Relaxed point defects in CuSiB6 (Cmce)

Each is one defect in a periodic cell, named by the atoms that it adds and removes. Nearby atoms may have rearranged, and its site needn't be the most stable one. Unless it was free, the lattice is the bulk crystal's, which may come from another functional.

Ni in place of one Cu atom (B72Cu11NiSi12, charge +1), loosely relaxed in r2SCAN:
96
Lattice="6.2313 0 -8.3184 -3.1156 -5.4996 -8.3184 -3.1156 5.4996 -8.3184" pbc="T T T"
B -1.695 0.842 -20.526
Si -0.003 1.741 -20.01
B -2.148 -0.44 -19.388
Cu -0.345 -2.22 -19.23
B 0.987 -0.451 -18.058
B -0.962 -0.442 -18.042
B 0.015 1.09 -17.932
B 0.01 -1.674 -17.067
B -1.416 0.854 -16.911
B 1.45 0.874 -16.911
B -1.422 -0.853 -16.366
B 1.435 -0.834 -16.395
B 1.69 4.67 -16.354
B -4.791 -0.871 -16.342
B 3.137 -3.869 -16.19
B 0.005 1.686 -16.231
Si -3.102 -1.797 -15.759
Si 3.137 -1.654 -15.768
Si 0.02 3.743 -15.799
B 0.01 -1.08 -15.352
B 3.108 4.396 -15.342
B 2.152 -5.043 -15.205
B -5.243 0.438 -15.193
B 0.99 0.446 -15.239
B -0.962 0.459 -15.229
Cu 0.65 -3.208 -15.145
Cu 2.787 2.168 -15.064
Ni 3.165 -3.226 -14.281
Cu 0.13 2.197 -14.083
Cu -2.431 -3.234 -13.989
B 0.952 -5.065 -13.865
B -4.043 0.432 -13.87
B -2.113 0.444 -13.881
B 2.169 0.411 -13.878
B 4.13 0.429 -13.883
B -3.07 -1.106 -13.763
B 0.004 4.391 -13.763
B 3.154 -1.137 -13.719
Si 0.046 -1.784 -13.34
Si 3.148 3.705 -13.337
B 0.011 -3.831 -12.924
B -3.088 1.662 -12.928
B 3.14 1.656 -12.906
B -4.521 -0.875 -12.761
B -1.654 -0.859 -12.734
B 1.701 -0.865 -12.736
B 4.585 -0.868 -12.703
B 1.441 4.641 -12.736
B -1.439 -4.662 -12.221
B -4.525 0.829 -12.213
B 1.691 0.829 -12.207
B 4.551 0.846 -12.203
B -1.674 0.863 -12.21
B -0.008 3.809 -12.055
B -3.112 -1.689 -12.047
B 3.118 -1.684 -12.026
Si -3.135 -3.741 -11.636
Si 0.005 1.762 -11.626
B -0.019 -4.402 -11.201
B -3.109 1.093 -11.2
B 3.118 1.092 -11.187
B -4.073 -0.459 -11.082
B -2.12 -0.454 -11.074
B 2.163 -0.454 -11.07
B 4.101 -0.432 -11.053
B -0.979 5.039 -11.067
Cu -3.806 3.244 -10.976
Cu -0.467 -2.227 -10.926
Cu 2.692 -2.29 -9.896
Cu -3.162 -2.191 -9.883
Cu 0.153 3.318 -9.907
B 0.988 -0.452 -9.717
B -0.941 -0.431 -9.727
B 5.276 -0.415 -9.707
B -2.112 5.067 -9.709
B -3.087 -4.357 -9.563
B 0.036 1.102 -9.602
Si 0.031 -3.725 -9.178
Si -3.089 1.804 -9.21
Si 3.092 1.775 -9.166
B 0.009 -1.67 -8.758
B -3.111 3.871 -8.762
B -1.646 -4.661 -8.551
B 1.443 0.838 -8.575
B -1.406 0.887 -8.599
B 4.798 0.865 -8.574
B -1.411 -0.816 -8.074
B 1.436 -0.865 -8.049
B 0.022 1.668 -7.871
B -0.007 -1.089 -7.035
B 0.969 0.434 -6.912
B -0.964 0.456 -6.918
Cu -0.644 -3.209 -6.8
B 2.143 0.432 -5.566
Si 0.04 -1.81 -5.03
B 1.694 -0.873 -4.429

Ni in place of one Cu atom (B72Cu11NiSi12, charge -1), loosely relaxed in r2SCAN:
96
Lattice="6.2313 0 -8.3184 -3.1156 -5.4996 -8.3184 -3.1156 5.4996 -8.3184" pbc="T T T"
B -1.737 0.844 -20.521
B 1.655 0.821 -20.524
Si -0.127 1.762 -19.869
Cu 0.794 -2.382 -19.45
B -2.2 -0.452 -19.394
B -0.998 -0.458 -18.041
B 0.925 -0.49 -18.027
B -0.018 1.063 -17.935
B -0.024 -1.687 -17.087
B -1.438 0.836 -16.899
B 1.404 0.841 -16.919
B -4.829 -0.873 -16.367
B -1.46 -0.878 -16.373
B 1.416 -0.868 -16.367
B 1.664 4.655 -16.369
B 3.096 -3.833 -16.155
B -0.019 1.653 -16.186
Si -3.154 -1.814 -15.763
Si 0.019 3.693 -15.775
Si 3.093 -1.806 -15.667
B 3.092 4.396 -15.352
Cu 0.914 -3.154 -15.255
B -0.029 -1.098 -15.348
B 2.14 -5.06 -15.215
B -5.289 0.424 -15.221
B -1.004 0.441 -15.225
B 0.936 0.431 -15.248
Cu 3.43 2.204 -15.087
Cu 0.648 2.247 -13.978
B 0.926 -5.044 -13.875
Cu -2.361 -3.2 -13.928
B -4.101 0.431 -13.892
B -2.164 0.443 -13.893
B 2.128 0.44 -13.898
B 4.073 0.473 -13.879
B -3.117 -1.112 -13.775
B 3.118 -1.084 -13.755
B -0.018 4.405 -13.776
Si 0.023 -1.801 -13.376
Si 3.058 3.739 -13.346
Ni 4.34 -2.867 -13.072
B -0.021 -3.828 -12.931
B -3.118 1.644 -12.946
B 3.095 1.69 -12.927
B -4.57 -0.869 -12.752
B -1.684 -0.853 -12.754
B 1.676 -0.839 -12.752
B 4.565 -0.828 -12.742
B 1.391 4.659 -12.75
B -1.474 -4.673 -12.233
B -1.712 0.864 -12.203
B 1.648 0.874 -12.237
B 4.521 0.865 -12.202
B -3.137 -1.693 -12.067
B 3.062 -1.651 -11.989
B -0.037 3.829 -12.025
Si -3.155 -3.741 -11.607
Si -0.05 1.811 -11.605
B -0.069 -4.426 -11.207
B -3.135 1.068 -11.184
B 3.085 1.105 -11.193
B -4.114 -0.454 -11.073
B -2.156 -0.473 -11.083
B 2.137 -0.431 -11.078
B 4.054 -0.408 -11.075
B -1.024 5.038 -11.076
Cu -0.462 -2.236 -10.937
Cu -3.685 3.307 -10.945
Cu -3.055 -2.172 -9.881
Cu 2.224 -2.3 -9.788
Cu 0.742 3.204 -9.797
B -0.98 -0.458 -9.72
B 0.953 -0.428 -9.726
B 5.232 -0.416 -9.722
B -2.162 5.045 -9.727
B -3.118 -4.393 -9.573
B -0.01 1.095 -9.622
Si 0.008 -3.747 -9.195
Si -3.16 1.785 -9.207
Si 3.079 1.803 -9.204
B -0.002 -1.673 -8.757
B -3.153 3.833 -8.777
B -1.693 -4.67 -8.564
B -1.455 0.87 -8.604
B 1.418 0.857 -8.596
B 4.772 0.853 -8.574
B -1.456 -0.842 -8.054
B 1.431 -0.854 -8.049
B -0.017 1.671 -7.882
Cu -0.987 -3.068 -7.058
B -0.001 -1.059 -7.033
B -0.989 0.461 -6.931
B 0.958 0.474 -6.928
B 2.132 0.447 -5.576
Si 0.063 -1.797 -5.119
B 1.676 -0.876 -4.436

Ni in place of one Cu atom (B72Cu11NiSi12, atomic moments summing to 0.8 μB), loosely relaxed in r2SCAN:
96
Lattice="6.2313 0 -8.3184 -3.1156 -5.4996 -8.3184 -3.1156 5.4996 -8.3184" pbc="T T T"
B -1.742 0.847 -20.53
Si -0.135 1.76 -19.873
Cu 0.771 -2.377 -19.438
B -2.204 -0.446 -19.396
B 0.918 -0.48 -18.039
B -1.006 -0.45 -18.049
B -0.028 1.074 -17.935
B -0.03 -1.681 -17.099
B -1.449 0.841 -16.905
B 1.397 0.847 -16.924
B -4.831 -0.873 -16.368
B -1.465 -0.874 -16.381
B 1.409 -0.859 -16.377
B 1.66 4.654 -16.37
B 3.093 -3.832 -16.151
B -0.026 1.661 -16.193
Si -3.157 -1.815 -15.771
Si 0.017 3.694 -15.77
Si 3.08 -1.801 -15.677
B -0.033 -1.095 -15.359
B 3.09 4.394 -15.35
Cu 0.89 -3.165 -15.255
B 0.928 0.437 -15.256
B 2.136 -5.063 -15.214
B -5.288 0.42 -15.223
B -1.007 0.444 -15.234
Cu 3.426 2.214 -15.084
Cu 0.626 2.238 -13.979
B 0.921 -5.046 -13.881
Cu -2.377 -3.21 -13.939
B -4.085 0.404 -13.905
B -2.157 0.44 -13.9
B 2.113 0.456 -13.9
B 4.064 0.474 -13.883
B -3.111 -1.124 -13.778
B 3.092 -1.065 -13.775
B -0.023 4.402 -13.777
Si 0.015 -1.802 -13.387
Si 3.055 3.741 -13.339
B -0.024 -3.827 -12.94
Ni 4.452 -2.841 -12.936
B -3.113 1.608 -12.938
B 3.091 1.689 -12.916
B -4.567 -0.879 -12.756
B -1.682 -0.857 -12.756
B 1.662 -0.841 -12.763
B 1.387 4.659 -12.75
B 4.515 -0.813 -12.739
B -1.476 -4.667 -12.237
B -4.547 0.8 -12.219
B -1.701 0.856 -12.201
B 1.642 0.87 -12.235
B 4.521 0.865 -12.203
B -3.135 -1.697 -12.069
B 3.062 -1.627 -12.021
B -0.037 3.829 -12.022
Si -3.156 -3.74 -11.608
Si -0.046 1.811 -11.597
B -0.07 -4.418 -11.21
B -3.12 1.065 -11.178
B 3.083 1.099 -11.186
B -4.111 -0.46 -11.072
B -2.154 -0.479 -11.081
B 2.128 -0.446 -11.078
B 4.048 -0.408 -11.068
B -1.021 5.042 -11.075
Cu -0.455 -2.233 -10.942
Cu -3.448 3.354 -10.913
Cu -3.056 -2.174 -9.882
Cu 2.271 -2.278 -9.774
Cu 0.754 3.199 -9.786
B -0.984 -0.463 -9.719
B 0.942 -0.437 -9.723
B 5.222 -0.418 -9.725
B -2.167 5.044 -9.729
B -3.123 -4.391 -9.571
B -0.016 1.092 -9.62
Si -0.001 -3.744 -9.193
Si -3.161 1.777 -9.195
Si 3.073 1.803 -9.202
B -0.012 -1.681 -8.755
B -3.153 3.828 -8.766
B -1.697 -4.671 -8.568
B -1.459 0.865 -8.6
B 1.413 0.853 -8.599
B 4.769 0.855 -8.57
B 1.427 -0.858 -8.05
B -1.463 -0.848 -8.055
B -0.02 1.668 -7.882
Cu -1.015 -3.095 -7.037
B -0.009 -1.063 -7.044
B -0.994 0.459 -6.931
B 0.955 0.47 -6.93
B 2.129 0.447 -5.581
Si 0.088 -1.793 -5.15
B 1.677 -0.869 -4.432
